Relaxed structures from a DFT study of Al on Si's site at the C core of the basal 90° Shockley partial in SiC (P63mc)

They can include metastable forms and reference structures, such as a clean host or a free molecule. Learned potentials proposed many of the starting structures, and made any amorphous part.

Carriers that the clean core traps (448 C and 448 Si atoms, charge +2), relaxed in r2SCAN:
896
Lattice="19.5527 -20.1928 -1.5565 17.7566 20.1928 1.5522 0 0 12.3107" pbc="T T T"
Si 8.974 -2.385 -0.185
C 8.889 -5.502 -0.063
C 17.573 -17.965 -0.012
Si 19.371 -17.339 -0.008
C 19.452 -15.449 -0.01
Si 15.941 -14.79 -0.011
Si 21.244 -14.823 -0.011
C 15.969 -12.904 -0.011
C 21.282 -12.921 -0.013
Si 14.207 -12.27 -0.012
Si 19.513 -12.287 -0.011
Si 24.853 -12.313 -0.019
C 14.204 -10.4 -0.012
C 19.52 -10.395 -0.011
C 24.865 -10.4 -0.014
Si 12.429 -9.786 -0.014
Si 17.743 -9.764 -0.011
Si 23.084 -9.759 -0.012
Si 28.433 -9.767 -0.016
C 12.412 -7.915 -0.019
C 17.721 -7.872 -0.01
C 23.076 -7.846 -0.009
C 28.441 -7.835 -0.01
Si 8.883 -7.35 -0.035
Si 14.171 -7.28 -0.012
Si 19.49 -7.242 -0.009
Si 24.857 -7.206 -0.009
Si 30.234 -7.214 -0.017
C 14.131 -5.404 -0.009
C 19.438 -5.351 -0.007
C 24.83 -5.289 -0.004
C 30.259 -5.291 -0.021
Si 10.644 -4.885 -0.019
Si 5.408 -4.811 -0.021
Si 15.875 -4.748 -0.006
Si 21.201 -4.71 -0.008
Si 32.08 -4.697 -0.011
Si 26.618 -4.632 0.027
C 10.653 -3.055 -0.008
C 5.488 -2.925 -0.018
C 15.777 -2.856 0.001
C 21.091 -2.812 -0.01
C 32.158 -2.786 -0.016
Si 13.989 -2.253 0.004
Si 3.788 -2.238 0.011
Si 19.267 -2.2 -0.005
Si 24.654 -2.132 0.011
Si 30.375 -2.123 -0.028
C 13.788 -0.366 0.028
C 19.063 -0.313 -0.001
C 35.997 -0.304 -0.003
C 26.569 -2.688 0.081
C 4.051 -0.345 0.072
Si 5.932 0.244 0.123
Si 11.992 0.229 0.072
Si 27.195 0.551 0.337
Si 9.406 0.204 1.202
C 8.071 -3.026 1.363
Si 25.06 0.539 1.43
C 8.968 2.095 1.413
C 20.227 -17.98 1.534
C 22.118 -15.466 1.53
C 16.804 -15.431 1.528
Si 23.92 -14.852 1.522
Si 18.586 -14.805 1.528
C 13.325 -12.882 1.528
C 18.622 -12.912 1.527
C 23.953 -12.94 1.522
Si 16.857 -12.278 1.527
Si 22.179 -12.296 1.526
C 11.549 -10.408 1.526
C 16.859 -10.397 1.527
C 22.19 -10.395 1.527
C 27.539 -10.411 1.522
Si 9.772 -9.803 1.523
Si 15.085 -9.773 1.527
Si 20.408 -9.763 1.528
Si 25.76 -9.76 1.525
C 9.765 -7.941 1.511
C 15.063 -7.892 1.526
C 20.392 -7.862 1.53
C 25.761 -7.835 1.529
Si 11.529 -7.322 1.526
Si 16.824 -7.255 1.529
Si 22.167 -7.23 1.53
Si 27.548 -7.198 1.533
C 6.256 -5.455 1.516
C 11.509 -5.463 1.529
C 16.774 -5.37 1.532
C 22.12 -5.331 1.531
C 27.556 -5.272 1.544
Si 8.029 -4.875 1.457
Si 13.242 -4.785 1.53
Si 18.527 -4.727 1.532
Si 23.892 -4.684 1.533
Si 29.382 -4.668 1.532
C 2.885 -2.87 1.542
C 13.169 -2.895 1.542
C 18.417 -2.832 1.535
C 23.782 -2.783 1.533
C 29.45 -2.762 1.532
Si 6.372 -2.357 1.526
Si 11.396 -2.31 1.526
Si 16.611 -2.217 1.542
Si 21.941 -2.181 1.532
Si 33.112 -2.181 1.529
C 21.706 -0.294 1.529
C 33.342 -0.284 1.51
Si 19.895 0.331 1.54
Si 35.16 0.34 1.531
Si 29.931 0.408 1.513
C 19.73 2.221 1.542
Si 5.182 2.797 1.545
Si 10.754 2.757 1.516
Si 16.155 2.823 1.546
Si 21.467 2.872 1.541
Si 31.862 2.903 1.543
C 5.247 4.697 1.536
C 10.688 4.659 1.531
C 16.07 4.712 1.543
C 21.398 4.751 1.544
C 31.92 4.782 1.543
Si 7.057 5.306 1.509
Si 12.47 5.314 1.54
Si 17.837 5.357 1.543
Si 23.145 5.41 1.549
Si 28.427 5.466 1.546
C 7.077 7.228 1.527
C 12.444 7.226 1.541
C 17.799 7.251 1.543
C 23.12 7.284 1.546
C 28.426 7.324 1.542
Si 10.655 7.851 1.538
Si 16.012 7.87 1.543
Si 21.341 7.891 1.544
Si 26.651 7.922 1.546
C 10.658 9.771 1.542
C 16.007 9.765 1.544
C 21.329 9.767 1.542
C 26.644 9.779 1.537
Si 14.229 10.4 1.544
Si 19.557 10.398 1.543
Si 24.867 10.387 1.539
C 14.25 12.309 1.547
C 19.571 12.288 1.544
C 24.866 12.252 1.535
Si 16.04 12.928 1.547
Si 21.347 12.9 1.542
C 16.093 14.825 1.549
C 21.388 14.782 1.543
Si 17.891 15.449 1.55
Si 27.655 -2.113 1.594
C 11.156 -0.421 1.593
C 1.338 -0.317 1.552
C 16.399 -0.331 1.56
Si 3.151 0.303 1.568
Si 14.572 0.285 1.584
C 3.35 2.194 1.552
C 14.385 2.178 1.551
C 30.084 2.291 1.554
C 24.919 2.381 1.551
Si 26.665 3.003 1.594
C 26.666 4.848 1.569
C 17.999 17.347 1.556
Si 16.252 17.992 1.553
C 28.153 -0.245 1.698
C 6.744 -0.522 1.759
C 8.276 -0.526 2.472
Si 8.808 -2.357 2.906
Si 8.882 -7.337 3.045
C 8.878 -5.478 3.02
Si 10.618 -4.83 3.049
Si 24.683 -2.132 3.044
C 30.78 -0.252 3.02
C 24.413 -0.243 3.004
Si 7.942 2.719 2.972
C 7.954 4.641 3.026
C 17.57 -17.964 3.066
Si 19.368 -17.338 3.07
C 19.45 -15.448 3.068
Si 15.951 -14.778 3.067
Si 21.242 -14.822 3.067
C 15.975 -12.897 3.067
C 21.281 -12.921 3.065
Si 14.209 -12.272 3.068
Si 19.511 -12.287 3.067
Si 24.855 -12.315 3.058
C 14.206 -10.403 3.066
C 19.52 -10.396 3.067
C 24.866 -10.401 3.064
Si 12.432 -9.791 3.064
Si 17.742 -9.765 3.067
Si 23.084 -9.76 3.066
Si 28.433 -9.767 3.064
C 12.418 -7.925 3.059
C 17.72 -7.873 3.068
C 23.076 -7.847 3.068
C 28.441 -7.834 3.073
Si 14.173 -7.281 3.063
Si 19.489 -7.243 3.069
Si 24.858 -7.207 3.068
Si 30.234 -7.214 3.075
C 14.134 -5.405 3.065
C 19.437 -5.352 3.071
C 24.832 -5.291 3.069
C 30.26 -5.292 3.083
Si 5.409 -4.817 3.065
Si 15.874 -4.746 3.071
Si 21.2 -4.712 3.071
Si 32.085 -4.703 3.074
Si 26.62 -4.634 3.072
C 5.494 -2.939 3.073
C 10.575 -2.936 3.056
C 15.773 -2.852 3.079
C 21.087 -2.815 3.072
C 32.173 -2.8 3.079
C 26.574 -2.692 3.071
Si 3.783 -2.248 3.081
Si 13.98 -2.247 3.086
Si 19.266 -2.201 3.075
Si 30.401 -2.129 3.071
C 13.703 -0.366 3.141
C 3.969 -0.349 3.111
C 19.059 -0.315 3.075
C 35.993 -0.303 3.077
Si 5.765 0.241 3.147
Si 0.503 0.323 3.095
Si 17.25 0.313 3.087
Si 22.546 0.365 3.052
Si 32.557 0.373 3.059
C 6.067 2.131 3.068
C 11.664 2.12 3.087
C 17.075 2.205 3.083
C 22.358 2.248 3.08
C 32.704 2.258 3.078
C 27.527 2.374 3.141
Si 2.488 2.831 3.094
Si 13.454 2.782 3.09
Si 18.826 2.846 3.079
Si 24.069 2.938 3.101
Si 34.487 2.876 3.078
Si 29.28 3.005 3.087
C 13.379 4.681 3.081
C 18.744 4.731 3.081
C 24.033 4.802 3.098
C 29.299 4.85 3.081
Si 9.759 5.277 3.065
Si 15.157 5.335 3.083
Si 20.499 5.378 3.082
Si 31.071 5.442 3.081
Si 25.782 5.453 3.103
C 9.758 7.207 3.075
C 15.123 7.239 3.082
C 20.464 7.264 3.082
C 25.771 7.313 3.089
Si 7.978 7.859 3.07
Si 13.333 7.858 3.082
Si 18.682 7.88 3.082
Si 23.993 7.909 3.084
Si 29.311 7.925 3.081
C 13.332 9.766 3.083
C 18.672 9.766 3.082
C 23.983 9.772 3.079
Si 11.553 10.414 3.081
Si 16.898 10.399 3.083
Si 22.21 10.393 3.081
C 11.568 12.341 3.085
C 16.918 12.298 3.084
C 22.216 12.272 3.08
Si 13.366 12.946 3.084
Si 18.699 12.918 3.084
Si 23.99 12.871 3.073
C 18.751 14.809 3.087
C 13.409 14.851 3.086
Si 20.538 15.428 3.085
Si 15.221 15.464 3.088
C 15.321 17.367 3.09
Si 18.909 17.979 3.095
Si 11.821 0.22 3.188
Si 27.852 0.574 3.413
Si 8.339 0.214 4.294
C 8.057 -3.006 4.496
Si 29.992 0.544 4.502
C 8.796 2.081 4.503
C 20.225 -17.978 4.608
Si 22.037 -17.358 4.611
C 22.117 -15.464 4.604
C 16.802 -15.433 4.606
Si 23.919 -14.85 4.597
Si 18.585 -14.807 4.607
C 13.322 -12.887 4.607
C 18.622 -12.912 4.606
C 23.952 -12.939 4.597
Si 16.857 -12.278 4.607
Si 22.178 -12.296 4.603
C 11.55 -10.408 4.603
C 16.859 -10.397 4.607
C 22.19 -10.395 4.605
C 27.538 -10.412 4.599
Si 9.773 -9.804 4.598
Si 15.085 -9.771 4.605
Si 20.409 -9.762 4.606
Si 25.76 -9.76 4.603
C 9.766 -7.943 4.584
C 15.062 -7.889 4.604
C 20.393 -7.86 4.607
C 25.76 -7.833 4.607
Si 11.528 -7.32 4.589
Si 16.824 -7.255 4.607
Si 22.169 -7.227 4.607
Si 27.543 -7.189 4.612
C 6.256 -5.461 4.597
C 11.508 -5.457 4.582
C 16.773 -5.37 4.609
C 22.127 -5.326 4.609
C 27.534 -5.249 4.623
Si 8.021 -4.866 4.556
Si 13.248 -4.796 4.604
Si 18.526 -4.727 4.61
Si 23.903 -4.677 4.607
Si 29.337 -4.619 4.609
C 2.887 -2.864 4.622
C 13.183 -2.917 4.614
C 18.415 -2.833 4.613
C 23.816 -2.767 4.601
C 29.334 -2.636 4.606
Si 11.415 -2.363 4.627
Si 6.376 -2.298 4.609
Si 16.612 -2.217 4.617
Si 21.953 -2.179 4.605
Si 33.124 -2.181 4.61
C 1.352 -0.317 4.643
C 16.411 -0.331 4.625
C 21.712 -0.295 4.588
C 33.348 -0.284 4.606
Si 14.597 0.287 4.641
Si 19.895 0.331 4.607
Si 35.159 0.34 4.617
Si 25.115 0.398 4.59
C 3.364 2.188 4.636
C 14.401 2.18 4.624
C 19.726 2.22 4.618
C 24.961 2.287 4.628
C 30.133 2.385 4.621
Si 10.684 2.684 4.599
Si 5.202 2.782 4.628
Si 16.162 2.826 4.622
Si 21.462 2.871 4.617
Si 31.894 2.943 4.619
C 10.655 4.619 4.611
C 5.255 4.686 4.616
C 16.074 4.714 4.62
C 21.396 4.752 4.621
C 26.664 4.836 4.644
C 31.937 4.808 4.619
Si 7.064 5.292 4.588
Si 12.453 5.294 4.617
Si 17.84 5.358 4.62
Si 23.139 5.421 4.626
Si 28.426 5.456 4.629
C 7.08 7.22 4.604
C 12.436 7.215 4.618
C 17.801 7.252 4.621
C 23.116 7.291 4.623
C 28.426 7.318 4.622
Si 10.653 7.851 4.615
Si 16.014 7.87 4.62
Si 21.338 7.894 4.621
Si 26.652 7.921 4.624
C 10.658 9.771 4.619
C 16.007 9.766 4.621
C 21.328 9.768 4.62
C 26.644 9.777 4.615
Si 14.23 10.402 4.621
Si 19.556 10.398 4.621
Si 24.868 10.389 4.617
C 14.25 12.311 4.623
C 19.57 12.288 4.622
C 24.867 12.257 4.612
Si 16.04 12.929 4.623
Si 21.346 12.9 4.62
C 16.093 14.826 4.626
C 21.387 14.78 4.622
Si 17.891 15.45 4.627
C 17.999 17.35 4.633
Si 16.25 17.992 4.631
Si 27.389 -2.084 4.662
C 6.592 -0.402 4.688
Si 3.178 0.299 4.668
Si 26.666 2.984 4.667
C 11.026 -0.534 4.836
C 26.898 -0.237 4.763
C 9.483 -0.554 5.513
Si 8.974 -2.385 5.971
C 17.573 -17.965 6.143
Si 19.371 -17.339 6.148
C 19.452 -15.449 6.146
Si 15.941 -14.79 6.145
Si 21.244 -14.823 6.145
C 15.969 -12.904 6.144
C 21.282 -12.921 6.143
Si 14.207 -12.27 6.144
Si 19.513 -12.287 6.144
Si 24.853 -12.313 6.136
C 14.204 -10.4 6.143
C 19.52 -10.395 6.144
C 24.865 -10.4 6.141
Si 12.429 -9.786 6.141
Si 17.743 -9.764 6.145
Si 23.084 -9.759 6.144
Si 28.433 -9.767 6.139
C 12.412 -7.915 6.136
C 17.721 -7.872 6.145
C 23.076 -7.846 6.146
C 28.441 -7.835 6.146
Si 8.883 -7.35 6.12
Si 14.171 -7.28 6.143
Si 19.49 -7.242 6.146
Si 24.857 -7.206 6.147
Si 30.234 -7.214 6.138
C 8.889 -5.503 6.092
C 14.131 -5.404 6.147
C 19.438 -5.351 6.148
C 30.259 -5.291 6.135
Si 10.644 -4.885 6.136
Si 5.408 -4.811 6.134
Si 15.875 -4.748 6.149
Si 21.201 -4.71 6.147
Si 32.08 -4.697 6.144
C 10.653 -3.055 6.147
C 5.488 -2.925 6.137
C 21.091 -2.812 6.145
C 32.158 -2.786 6.14
Si 30.375 -2.123 6.128
C 24.273 -0.261 6.108
C 30.641 -0.225 6.084
Si 22.498 0.361 6.136
Si 32.507 0.376 6.129
C 11.691 2.121 6.143
Si 7.954 2.722 6.091
C 7.958 4.644 6.126
Si 9.759 5.281 6.145
Si 7.978 7.859 6.147
C 24.83 -5.289 6.152
Si 26.618 -4.632 6.182
C 15.777 -2.856 6.157
C 26.569 -2.688 6.237
Si 13.989 -2.253 6.159
Si 3.788 -2.238 6.166
Si 19.267 -2.2 6.151
Si 24.654 -2.132 6.167
C 13.788 -0.366 6.184
C 4.051 -0.346 6.227
C 19.063 -0.313 6.154
C 35.997 -0.304 6.153
Si 11.992 0.229 6.227
Si 0.496 0.325 6.169
Si 17.242 0.312 6.167
C 6.098 2.14 6.184
C 17.072 2.204 6.163
C 22.352 2.248 6.154
C 32.695 2.257 6.156
C 27.516 2.357 6.217
Si 13.466 2.794 6.154
Si 18.825 2.844 6.16
Si 24.066 2.941 6.15
Si 34.484 2.873 6.159
Si 29.272 2.961 6.175
C 13.383 4.688 6.156
C 18.743 4.729 6.16
C 24.031 4.802 6.159
C 29.294 4.823 6.167
Si 15.16 5.338 6.157
Si 20.499 5.377 6.16
Si 31.065 5.433 6.16
Si 25.782 5.451 6.177
C 9.759 7.209 6.152
C 15.125 7.24 6.158
C 20.464 7.263 6.16
C 25.771 7.312 6.165
Si 13.334 7.857 6.156
Si 18.682 7.88 6.16
Si 23.993 7.908 6.162
Si 29.311 7.926 6.159
C 13.334 9.764 6.158
C 18.672 9.766 6.16
C 23.984 9.772 6.157
Si 11.555 10.409 6.159
Si 16.898 10.399 6.16
Si 22.21 10.393 6.158
C 11.573 12.33 6.163
C 16.917 12.299 6.162
C 22.217 12.271 6.158
Si 13.369 12.944 6.164
Si 18.699 12.919 6.162
Si 23.991 12.868 6.153
C 13.415 14.848 6.167
C 18.751 14.81 6.164
Si 20.539 15.431 6.163
Si 15.224 15.463 6.166
C 15.328 17.365 6.17
Si 18.91 17.979 6.176
Si 5.932 0.244 6.279
Si 27.195 0.551 6.492
Si 9.406 0.204 7.357
C 8.071 -3.027 7.518
Si 8.029 -4.875 7.612
Si 25.06 0.539 7.586
C 8.968 2.095 7.569
C 20.227 -17.98 7.689
C 22.118 -15.466 7.685
C 16.804 -15.431 7.683
Si 23.92 -14.852 7.677
Si 18.586 -14.805 7.683
C 13.325 -12.882 7.683
C 18.622 -12.912 7.683
C 23.953 -12.94 7.677
Si 16.857 -12.278 7.682
Si 22.179 -12.296 7.681
C 11.549 -10.408 7.681
C 16.859 -10.397 7.682
C 22.19 -10.395 7.682
C 27.539 -10.411 7.678
Si 9.772 -9.803 7.678
Si 15.085 -9.773 7.682
Si 20.408 -9.763 7.684
Si 25.76 -9.76 7.68
C 9.765 -7.941 7.666
C 15.063 -7.892 7.681
C 20.392 -7.862 7.685
C 25.761 -7.835 7.685
Si 11.53 -7.322 7.681
Si 16.824 -7.255 7.684
Si 22.167 -7.23 7.685
Si 27.548 -7.198 7.689
C 6.256 -5.455 7.671
C 11.509 -5.462 7.685
C 16.774 -5.37 7.687
C 22.12 -5.331 7.687
C 27.556 -5.272 7.699
Si 13.242 -4.785 7.685
Si 18.527 -4.727 7.688
Si 23.892 -4.684 7.688
Si 29.382 -4.668 7.687
C 2.885 -2.87 7.697
C 13.169 -2.895 7.697
C 18.417 -2.832 7.691
C 23.782 -2.783 7.689
C 29.449 -2.762 7.688
Si 6.372 -2.357 7.682
Si 11.396 -2.31 7.682
Si 16.611 -2.217 7.698
Si 21.941 -2.181 7.688
Si 33.112 -2.181 7.685
Si 27.655 -2.113 7.749
C 11.157 -0.421 7.748
C 1.338 -0.317 7.707
C 16.399 -0.331 7.715
C 21.706 -0.294 7.685
C 33.342 -0.284 7.666
Si 3.151 0.303 7.724
Si 14.572 0.285 7.739
Si 19.895 0.331 7.695
Si 35.16 0.34 7.686
Si 29.931 0.408 7.668
C 3.35 2.194 7.707
C 14.386 2.178 7.706
C 19.73 2.221 7.697
C 30.084 2.291 7.709
C 24.919 2.381 7.707
Si 5.182 2.796 7.7
Si 10.754 2.757 7.671
Si 16.155 2.823 7.702
Si 21.467 2.872 7.696
Si 31.862 2.903 7.698
Si 26.665 3.003 7.749
C 5.247 4.697 7.691
C 10.689 4.659 7.686
C 16.07 4.712 7.698
C 21.398 4.751 7.7
C 26.666 4.848 7.725
C 31.92 4.782 7.698
Si 7.057 5.306 7.664
Si 12.47 5.314 7.695
Si 17.837 5.357 7.698
Si 23.145 5.41 7.705
Si 28.427 5.466 7.702
C 7.077 7.228 7.682
C 12.444 7.226 7.696
C 17.799 7.251 7.698
C 23.12 7.284 7.701
C 28.426 7.324 7.697
Si 10.655 7.851 7.693
Si 16.012 7.87 7.698
Si 21.341 7.891 7.699
Si 26.651 7.922 7.702
C 10.658 9.771 7.697
C 16.007 9.765 7.699
C 21.329 9.767 7.697
C 26.644 9.779 7.693
Si 14.229 10.4 7.699
Si 19.557 10.398 7.699
Si 24.867 10.387 7.695
C 14.25 12.309 7.702
C 19.571 12.288 7.7
C 24.866 12.252 7.69
Si 16.04 12.928 7.702
Si 21.347 12.9 7.697
C 16.093 14.825 7.705
C 21.388 14.782 7.698
Si 17.891 15.449 7.705
C 17.999 17.347 7.711
Si 16.252 17.992 7.709
C 6.743 -0.522 7.914
C 28.153 -0.245 7.853
C 8.276 -0.526 8.627
Si 8.808 -2.356 9.061
Si 7.942 2.718 9.127
C 17.57 -17.964 9.222
Si 19.368 -17.338 9.225
C 19.45 -15.448 9.223
Si 15.951 -14.778 9.223
Si 21.242 -14.822 9.222
C 15.975 -12.897 9.223
C 21.281 -12.921 9.22
Si 14.209 -12.272 9.223
Si 19.511 -12.287 9.222
Si 24.855 -12.315 9.214
C 14.206 -10.403 9.222
C 19.52 -10.396 9.223
C 24.866 -10.401 9.219
Si 12.432 -9.791 9.219
Si 17.742 -9.765 9.222
Si 23.084 -9.76 9.221
Si 28.433 -9.767 9.219
C 12.418 -7.925 9.215
C 17.72 -7.873 9.223
C 23.076 -7.847 9.223
C 28.441 -7.834 9.228
Si 8.882 -7.337 9.2
Si 14.173 -7.281 9.219
Si 19.489 -7.243 9.224
Si 24.858 -7.207 9.223
Si 30.234 -7.214 9.23
C 8.878 -5.478 9.175
C 14.134 -5.405 9.22
C 19.437 -5.352 9.227
C 24.832 -5.291 9.224
C 30.26 -5.292 9.239
Si 5.409 -4.817 9.22
Si 10.618 -4.829 9.205
Si 15.874 -4.746 9.226
Si 21.2 -4.712 9.226
Si 32.085 -4.703 9.23
Si 26.62 -4.634 9.228
C 5.494 -2.939 9.228
C 10.575 -2.935 9.212
C 15.773 -2.852 9.234
C 21.087 -2.815 9.227
C 32.173 -2.8 9.235
C 26.574 -2.692 9.226
Si 3.783 -2.248 9.236
Si 13.98 -2.247 9.241
Si 19.266 -2.201 9.231
Si 24.683 -2.132 9.199
Si 30.401 -2.129 9.226
C 19.059 -0.315 9.23
C 30.78 -0.252 9.175
C 35.993 -0.303 9.233
C 24.413 -0.243 9.16
Si 0.503 0.323 9.25
Si 17.25 0.313 9.243
Si 22.546 0.365 9.207
Si 32.557 0.373 9.214
C 6.067 2.131 9.223
C 11.664 2.12 9.242
C 17.075 2.205 9.238
C 22.358 2.248 9.236
C 32.704 2.258 9.233
Si 2.488 2.832 9.249
Si 13.454 2.782 9.245
Si 18.826 2.846 9.235
Si 34.487 2.876 9.233
Si 29.28 3.005 9.243
C 7.954 4.641 9.182
C 13.379 4.681 9.236
C 18.744 4.731 9.236
C 29.299 4.85 9.237
Si 9.759 5.277 9.22
Si 15.157 5.335 9.238
Si 20.499 5.378 9.237
Si 31.071 5.442 9.236
C 9.758 7.207 9.23
C 15.123 7.239 9.237
C 20.464 7.264 9.237
C 25.771 7.313 9.244
Si 7.978 7.859 9.225
Si 13.333 7.858 9.237
Si 18.682 7.88 9.237
Si 23.993 7.909 9.24
Si 29.311 7.925 9.237
C 13.332 9.766 9.238
C 18.672 9.766 9.237
C 23.983 9.772 9.234
Si 11.553 10.414 9.237
Si 16.898 10.399 9.238
Si 22.21 10.393 9.236
C 11.568 12.341 9.24
C 16.918 12.298 9.24
C 22.216 12.272 9.235
Si 13.366 12.946 9.24
Si 18.699 12.918 9.239
Si 23.99 12.871 9.229
C 18.751 14.809 9.242
C 13.409 14.851 9.241
Si 20.538 15.428 9.24
Si 15.221 15.464 9.243
C 15.321 17.367 9.245
C 13.703 -0.365 9.296
C 3.968 -0.35 9.266
Si 5.765 0.241 9.302
Si 11.821 0.22 9.343
C 27.527 2.374 9.296
Si 24.069 2.938 9.257
C 24.033 4.802 9.253
Si 25.782 5.453 9.259
Si 18.909 17.979 9.251
Si 27.853 0.574 9.569
Si 8.339 0.214 10.449
C 9.766 -7.943 10.739
Si 11.528 -7.319 10.745
C 11.508 -5.457 10.737
Si 8.02 -4.866 10.711
C 8.057 -3.006 10.651
C 21.712 -0.294 10.743
Si 25.115 0.398 10.746
Si 29.992 0.544 10.657
C 8.796 2.081 10.658
Si 7.064 5.292 10.743
C 20.225 -17.978 10.764
Si 22.037 -17.358 10.767
C 22.117 -15.464 10.759
C 16.802 -15.433 10.762
Si 23.919 -14.85 10.752
Si 18.585 -14.807 10.763
C 13.322 -12.887 10.762
C 18.622 -12.912 10.761
C 23.952 -12.939 10.752
Si 16.857 -12.278 10.762
Si 22.178 -12.296 10.758
C 11.55 -10.408 10.758
C 16.859 -10.397 10.762
C 22.19 -10.395 10.76
C 27.538 -10.412 10.755
Si 9.773 -9.804 10.753
Si 15.085 -9.771 10.76
Si 20.409 -9.762 10.761
Si 25.76 -9.76 10.758
C 15.062 -7.889 10.76
C 20.393 -7.86 10.763
C 25.76 -7.833 10.763
Si 16.824 -7.255 10.762
Si 22.169 -7.227 10.763
Si 27.543 -7.189 10.767
C 6.256 -5.461 10.753
C 16.773 -5.37 10.765
C 22.127 -5.326 10.764
C 27.534 -5.249 10.778
Si 13.248 -4.796 10.759
Si 18.526 -4.727 10.766
Si 23.903 -4.677 10.763
Si 29.337 -4.619 10.764
C 2.887 -2.864 10.777
C 13.183 -2.917 10.769
C 18.415 -2.833 10.769
C 23.816 -2.767 10.756
C 29.334 -2.636 10.761
Si 11.415 -2.363 10.782
Si 6.375 -2.298 10.764
Si 16.612 -2.217 10.773
Si 21.953 -2.179 10.76
Si 33.124 -2.181 10.765
Si 27.389 -2.084 10.817
C 6.592 -0.402 10.844
C 1.352 -0.317 10.798
C 16.411 -0.331 10.78
C 33.348 -0.284 10.762
Si 3.178 0.299 10.824
Si 14.597 0.287 10.796
Si 19.895 0.331 10.763
Si 35.159 0.34 10.772
C 3.364 2.188 10.791
C 14.401 2.18 10.779
C 19.726 2.22 10.773
C 24.961 2.287 10.784
C 30.133 2.385 10.776
Si 10.684 2.684 10.755
Si 5.202 2.782 10.784
Si 16.162 2.826 10.777
Si 21.462 2.871 10.773
Si 31.894 2.943 10.775
Si 26.665 2.984 10.823
C 10.655 4.619 10.766
C 5.255 4.687 10.771
C 16.074 4.714 10.775
C 21.396 4.752 10.776
C 26.664 4.836 10.8
C 31.937 4.808 10.775
Si 12.453 5.294 10.772
Si 17.84 5.358 10.775
Si 23.139 5.421 10.781
Si 28.426 5.456 10.785
C 7.08 7.22 10.76
C 12.436 7.215 10.773
C 17.801 7.252 10.776
C 23.116 7.291 10.778
C 28.426 7.318 10.777
Si 10.653 7.851 10.77
Si 16.014 7.87 10.775
Si 21.338 7.894 10.777
Si 26.652 7.921 10.78
C 10.658 9.771 10.774
C 16.007 9.766 10.776
C 21.328 9.768 10.775
C 26.644 9.777 10.77
Si 14.23 10.402 10.776
Si 19.556 10.398 10.776
Si 24.868 10.389 10.772
C 14.25 12.311 10.778
C 19.57 12.288 10.778
C 24.867 12.257 10.767
Si 16.04 12.929 10.779
Si 21.346 12.899 10.775
C 16.093 14.826 10.781
C 21.387 14.78 10.777
Si 17.891 15.45 10.782
C 17.999 17.35 10.788
Si 16.25 17.992 10.786
C 26.898 -0.237 10.919
C 11.026 -0.534 10.992
C 9.483 -0.554 11.668
C 30.641 -0.225 12.239
Si 7.954 2.722 12.246
C 24.272 -0.261 12.263
Si 0.496 0.325 12.325
Si 17.242 0.312 12.322
Si 22.498 0.361 12.291
Si 32.507 0.376 12.284
C 6.098 2.14 12.339
C 11.691 2.121 12.298
C 17.072 2.204 12.318
C 22.352 2.248 12.309
C 32.695 2.257 12.311
Si 13.466 2.794 12.309
Si 18.825 2.844 12.315
Si 24.066 2.941 12.306
Si 34.484 2.873 12.314
Si 29.272 2.961 12.331
C 7.958 4.644 12.281
C 13.383 4.688 12.311
C 18.743 4.729 12.315
C 24.031 4.802 12.314
C 29.294 4.823 12.322
Si 9.76 5.281 12.3
Si 15.16 5.338 12.312
Si 20.499 5.377 12.316
Si 31.065 5.433 12.315
Si 25.782 5.451 12.332
C 9.759 7.209 12.308
C 15.125 7.24 12.314
C 20.464 7.263 12.316
C 25.771 7.312 12.321
Si 7.978 7.859 12.302
Si 13.334 7.857 12.311
Si 18.682 7.88 12.315
Si 23.993 7.908 12.317
Si 29.311 7.926 12.314
C 13.334 9.764 12.313
C 18.672 9.766 12.315
C 23.984 9.772 12.312
Si 11.555 10.409 12.314
Si 16.898 10.399 12.316
Si 22.21 10.393 12.314
C 11.573 12.33 12.318
C 16.917 12.299 12.317
C 22.217 12.271 12.313
Si 13.369 12.944 12.319
Si 18.699 12.919 12.317
Si 23.991 12.868 12.308
C 13.415 14.848 12.322
C 18.751 14.81 12.32
Si 20.538 15.431 12.319
Si 15.224 15.463 12.321
C 15.328 17.365 12.325
Si 18.91 17.979 12.331
C 27.516 2.357 12.373
